Relaxed surfaces of Pr6OsBr10 (P-1)

Miller indices refer to the conventional cell with roughly a = 7.7 Å, b = 9.5 Å, c = 9.6 Å, alpha = 109.1°, beta = 97.0°, gamma = 106.7°. A slab's termination, or an adsorbate's site, needn't be the most stable one. Unless it was free, the lattice is the bulk crystal's, which may come from another functional.

A (001) slab (20 Br, 2 Os and 12 Pr atoms, net moment 4 μB), relaxed in r2SCAN+rVV10:
34
Lattice="7.6397 0 0 -2.8491 9.0155 0 0 0 31.8931" pbc="T T F"
Br 2.365 6.074 7.743
Br 6.169 4.112 8.546
Br 2.342 1.937 9.292
Pr 4.645 6.513 9.565
Pr 1.295 4.572 9.989
Br 6.313 0.178 10.228
Pr 4.693 2.818 10.848
Br -0.281 7.114 10.985
Os 3.559 5.212 11.69
Br -0.272 3.299 12.399
Pr 2.402 7.588 12.554
Br 3.645 1.214 13.177
Pr -1.819 5.853 13.377
Pr 2.407 3.876 13.818
Br 4.74 8.451 14.129
Br 0.937 6.299 14.853
Br 4.808 4.195 15.621
Br 1.055 2.45 16.272
Br 4.926 0.346 17.04
Br -1.727 7.209 17.764
Pr 3.455 2.768 18.075
Pr 0.042 0.791 18.516
Br 2.217 5.431 18.716
Pr 0.611 8.072 19.339
Br 6.134 3.345 19.494
Os 2.303 1.433 20.203
Br 3.294 8.546 20.908
Pr 1.169 3.827 21.045
Br -0.451 6.467 21.665
Pr 4.568 2.073 21.904
Pr 1.218 0.132 22.328
Br 3.52 4.708 22.602
Br -0.306 2.533 23.347
Br 3.497 0.571 24.15

A (010) slab (20 Br, 2 Os and 12 Pr atoms, net moment 4 μB), relaxed in r2SCAN+rVV10:
34
Lattice="7.6397 0 0 1.2397 9.3038 0 0 0 31.6969" pbc="T T F"
Br 3.627 4.775 7.819
Br 4.859 0.817 8.664
Pr 5.89 3.501 9.229
Br 7.406 6.123 9.445
Br 0.962 2.301 10.239
Pr 2.513 4.978 10.487
Br 3.523 7.706 11.027
Pr 3.674 1.208 11.328
Os 4.797 3.699 11.728
Pr 5.924 6.183 12.083
Br 7.292 8.998 12.41
Pr 7.061 2.416 13.009
Br 0.964 5.108 13.213
Br 2.176 1.241 13.983
Pr 3.645 3.86 14.259
Br 4.674 6.656 14.771
Br 5.987 2.783 15.684
Br 8.385 8.25 16.012
Br 2.058 4.377 16.926
Pr 3.087 7.174 17.438
Br 3.316 0.488 17.714
Br 5.768 5.925 18.484
Pr 7.31 8.618 18.688
Br 7.079 2.035 19.287
Pr 0.808 4.85 19.614
Os 1.935 7.334 19.969
Pr 1.818 0.522 20.369
Br 3.209 3.327 20.67
Pr 4.22 6.056 21.21
Br 5.771 8.732 21.458
Br 6.966 4.911 22.252
Pr 8.482 7.533 22.468
Br 0.633 0.913 23.033
Br 3.105 6.258 23.878

A (011) slab (30 Br, 3 Os and 18 Pr atoms, net moment 6 μB), relaxed in r2SCAN+rVV10:
51
Lattice="7.6397 0 0 -1.6094 15.3713 0 0 0 33.1617" pbc="T T F"
Br 0.801 13.859 7.732
Br 6.199 0.551 8.392
Br 2.4 2.685 8.876
Pr 3.077 13.561 9.59
Pr 1.328 0.164 9.841
Br 2.051 10.982 10.526
Pr 4.689 1.966 10.594
Br 5.783 13.098 11.069
Os 1.985 15.06 11.601
Br 7.388 1.658 12.118
Pr 0.838 12.721 12.562
Br 3.505 3.784 12.655
Br -0.501 5.784 12.763
Br 3.321 7.966 13.336
Pr 4.239 14.626 13.372
Pr 2.429 1.145 13.666
Br -0.54 10.118 13.753
Br 3.207 12.002 14.291
Pr 1.839 5.64 14.562
Pr 6.07 7.54 14.832
Br -0.644 14.143 14.811
Br 4.773 0.995 15.441
Pr 1.832 9.444 15.509
Br 0.834 3.02 15.66
Br 4.523 5.183 16.137
Os 0.702 7.17 16.581
Br 4.52 9.157 17.025
Br 0.57 11.321 17.501
Pr -0.429 4.896 17.652
Br 4.27 13.346 17.721
Pr 2.974 6.801 18.33
Br 2.047 0.198 18.351
Pr -0.436 8.701 18.6
Br 5.837 2.339 18.87
Br 1.944 4.223 19.409
Pr -1.025 13.195 19.495
Br 5.722 6.375 19.826
Pr 3.195 15.085 19.79
Br 1.905 8.556 20.399
Br 5.538 10.557 20.507
Pr 0.565 1.619 20.6
Br 1.655 12.683 21.044
Os 5.449 14.652 21.56
Br 3.26 1.242 22.093
Br 6.992 3.358 22.636
Pr 4.354 12.374 22.568
Pr 0.075 14.176 23.321
Pr 5.966 0.779 23.572
Br -0.997 11.655 24.286
Br 2.845 13.79 24.77
Br 0.603 0.482 25.43

A (01-2) slab (30 Br, 3 Os and 18 Pr atoms, net moment 6 μB), relaxed in r2SCAN+rVV10:
51
Lattice="7.6397 0 0 -0.7018 16.5773 0 0 0 32.591" pbc="T T F"
Br 0.521 15.201 7.85
Br 0.067 2.629 8.423
Pr 6.607 0.007 9.163
Br 4.355 13.993 9.541
Br 3.865 1.257 10.09
Pr 1.597 15.108 10.546
Pr 1.147 2.42 11.146
Br 0.537 12.499 11.311
Os -0.664 16.555 11.668
Br 6.521 3.992 12.195
Pr 5.83 14.07 12.181
Br 5.232 7.647 12.419
Pr 5.401 1.386 12.793
Br 4.19 11.534 13.015
Br 3.155 15.281 13.268
Br 2.641 2.547 13.789
Pr 2.972 8.92 13.808
Br 1.476 6.32 14.097
Pr 0.475 16.509 14.183
Br 0.276 10.12 14.746
Br 6.865 13.903 15.007
Pr 6.33 7.419 15.105
Br 6.398 1.109 15.564
Pr 5.247 11.319 15.837
Br 5.285 4.809 15.888
Os 4.089 8.835 16.296
Br 2.893 12.862 16.703
Pr 2.93 6.352 16.754
Br 1.78 16.562 17.027
Pr 1.847 10.252 17.486
Br 1.312 3.767 17.584
Br 0.262 7.551 17.845
Pr 0.063 1.162 18.408
Br 6.701 11.351 18.494
Pr 5.206 8.75 18.783
Br 5.537 15.124 18.802
Br 5.022 2.39 19.323
Br 3.988 6.136 19.576
Pr 2.776 16.285 19.798
Br 2.945 10.024 20.172
Pr 2.347 3.6 20.41
Br 1.657 13.679 20.396
Os 1.202 1.116 20.923
Br 0.001 5.172 21.28
Pr -0.609 15.251 21.445
Pr 6.581 2.563 22.045
Br 4.313 16.413 22.501
Br 3.823 3.678 23.05
Pr 2.272 1.087 23.428
Br 0.471 15.042 24.168
Br 0.017 2.47 24.741

A (001) slab (30 Br, 3 Os and 18 Pr atoms, net moment 6 μB), relaxed in r2SCAN+rVV10 with the first 19 atoms held:
51
Lattice="7.6397 0 0 -2.8491 9.0155 0 0 0 40.3875" pbc="T T F"
Br 4.816 4.185 15.619
Br 1.046 2.459 16.274
Br 4.924 0.343 17.035
Br -1.736 7.197 17.762
Pr 3.449 2.761 18.076
Pr 0.045 0.784 18.506
Br 2.218 5.419 18.733
Pr 0.605 8.06 19.329
Br 6.13 3.334 19.503
Os 2.311 1.425 20.194
Br 3.283 8.531 20.884
Pr 1.168 3.805 21.059
Br -0.445 6.445 21.655
Pr 4.578 2.065 21.882
Pr 1.174 0.088 22.311
Br 3.51 4.668 22.625
Br -0.302 2.507 23.352
Br 3.577 0.39 24.113
Br 4.597 7.679 24.769
Br 2.365 6.074 7.743
Br 6.169 4.112 8.546
Br 2.342 1.937 9.292
Pr 4.645 6.513 9.565
Pr 1.295 4.572 9.989
Br 6.313 0.178 10.228
Pr 4.693 2.818 10.848
Br -0.281 7.114 10.985
Os 3.559 5.212 11.69
Br -0.272 3.299 12.399
Pr 2.402 7.588 12.554
Br 3.645 1.214 13.177
Pr -1.819 5.853 13.377
Pr 2.407 3.876 13.818
Br 4.74 8.451 14.129
Br 0.937 6.299 14.853
Br 0.837 5.566 25.534
Br 4.673 3.414 26.259
Pr -0.634 7.988 26.569
Pr 3.593 6.011 27.01
Br 0.977 1.635 27.21
Pr -0.629 4.277 27.833
Br 2.045 8.566 27.988
Os -1.786 6.653 28.698
Br 2.055 4.751 29.403
Pr 7.569 0.031 29.539
Br 5.949 2.671 30.159
Pr 0.479 7.293 30.398
Pr 4.769 5.352 30.823
Br 2.281 0.913 31.096
Br 3.245 7.753 31.842
Br -0.591 5.791 32.644
